Relaxed surfaces of Ho2O3 (C2/m)

Miller indices refer to the conventional cell with roughly a = 13.9 Å, b = 3.5 Å, c = 8.5 Å, beta = 100.2°. A slab's termination, or an adsorbate's site, needn't be the most stable one. Unless it was free, the lattice is the bulk crystal's, which may come from another functional.

A (20-1) slab (12 Ho and 18 O atoms), relaxed in r2SCAN+rVV10:
30
Lattice="3.4545 0 0 1.7273 9.9851 0 0 0 25.8021" pbc="T T F"
O 3.455 4.131 7.747
O 1.727 7.445 7.776
Ho 1.727 5.269 8.388
Ho 3.455 8.441 8.598
O 1.727 0.804 8.677
Ho 3.455 2.19 8.855
O 1.727 3.584 9.897
O 3.455 6.339 9.955
O 1.727 9.013 10.195
O 3.455 1.72 11.124
Ho 1.727 0.296 11.265
Ho 3.455 4.001 11.412
Ho 1.727 7.16 11.411
O 1.727 5.166 12.231
O 3.455 8.154 12.347
O 1.727 0.601 13.455
O 3.455 3.59 13.571
Ho 3.455 1.595 14.391
Ho 1.727 4.754 14.39
Ho 3.455 8.46 14.537
O 1.727 7.035 14.678
O 1.727 9.727 15.607
O 1.727 2.417 15.847
O 3.455 5.172 15.905
Ho 1.727 6.565 16.948
O 3.455 7.951 17.125
Ho 1.727 0.315 17.204
Ho 3.455 3.486 17.414
O 3.455 1.31 18.026
O 1.727 4.625 18.055

A (401) slab (24 Ho and 36 O atoms), relaxed in r2SCAN+rVV10:
60
Lattice="3.4545 0 0 -1.7273 19.4869 0 0 0 26.9198" pbc="T T F"
O 0 13.881 7.989
O 0 0.71 8.149
O 0 10.933 8.438
O 1.727 7.475 8.457
Ho 1.727 12.671 8.616
Ho 0 6.249 8.9
O 1.727 4.491 9.011
Ho 0 19.231 8.978
Ho 0 2.751 9.191
Ho 1.727 9.563 9.201
Ho 0 15.603 9.284
O 1.727 17.296 9.31
O 1.727 1.694 9.932
O 1.727 14.459 9.954
O 0 8.994 10.516
O 1.727 11.602 10.719
O 0 6.034 10.991
O 0 18.896 11.245
O 0 3.214 11.366
Ho 1.727 4.742 11.696
Ho 1.727 17.603 11.658
O 0 15.944 11.777
Ho 0 10.912 11.915
Ho 1.727 1.565 12.12
Ho 1.727 14.127 12.069
Ho 0 7.763 12.38
O 1.727 9.311 12.701
O 0 13.016 12.676
O 1.727 6.488 13.09
O 0 0.993 13.338
O 1.727 3.493 13.582
O 1.727 17.485 13.83
O 0 10.957 14.243
O 1.727 14.662 14.219
Ho 0 16.21 14.54
Ho 0 2.921 14.8
Ho 1.727 9.846 14.851
Ho 0 13.061 15.005
O 0 8.03 15.143
Ho 1.727 19.231 15.224
Ho 1.727 6.37 15.262
O 1.727 1.272 15.553
O 0 5.077 15.675
O 0 17.94 15.929
O 1.727 12.371 16.201
O 0 14.979 16.403
O 0 2.792 16.987
O 1.727 9.514 16.966
O 1.727 6.677 17.609
Ho 0 8.371 17.636
Ho 1.727 1.735 17.729
Ho 1.727 14.411 17.719
Ho 0 4.742 17.942
O 1.727 19.482 17.908
Ho 0 17.725 18.02
Ho 1.727 11.303 18.304
O 0 13.04 18.482
O 1.727 16.498 18.463
O 1.727 3.776 18.771
O 0 10.092 18.931

A (20-1) slab (18 Ho and 27 O atoms), relaxed in r2SCAN+rVV10 with the first 19 atoms held:
45
Lattice="3.4545 0 0 1.7273 9.9851 0 0 0 31.6051" pbc="T T F"
O 1.727 5.129 12.203
O 3.455 8.178 12.329
O 1.727 0.577 13.473
O 3.455 3.626 13.599
Ho 3.455 1.588 14.332
Ho 1.727 4.79 14.387
Ho 3.455 8.439 14.542
O 1.727 7.056 14.567
O 1.727 9.771 15.647
O 1.727 2.509 15.803
O 3.455 5.231 15.959
O 3.455 7.946 17.038
Ho 1.727 6.563 17.063
Ho 1.727 0.227 17.219
Ho 3.455 3.429 17.273
O 3.455 1.391 18.006
O 1.727 4.44 18.132
O 1.727 6.824 19.276
O 3.455 9.873 19.402
O 3.455 4.097 7.763
O 1.727 7.408 7.781
Ho 1.727 5.24 8.405
Ho 3.455 8.396 8.613
O 1.727 0.774 8.711
Ho 3.455 2.164 8.871
O 1.727 3.536 9.901
O 3.455 6.311 9.966
O 1.727 8.982 10.195
O 3.455 1.698 11.177
Ho 1.727 0.267 11.26
Ho 3.455 3.983 11.416
Ho 1.727 7.152 11.447
Ho 3.455 1.035 20.189
Ho 3.455 7.85 20.159
Ho 1.727 4.75 20.345
O 3.455 3.319 20.428
O 3.455 6.02 21.41
O 1.727 8.691 21.639
O 1.727 1.481 21.704
Ho 3.455 2.853 22.734
O 1.727 4.243 22.894
Ho 1.727 6.606 22.993
Ho 3.455 9.762 23.2
O 3.455 0.92 23.843
O 3.455 7.594 23.825
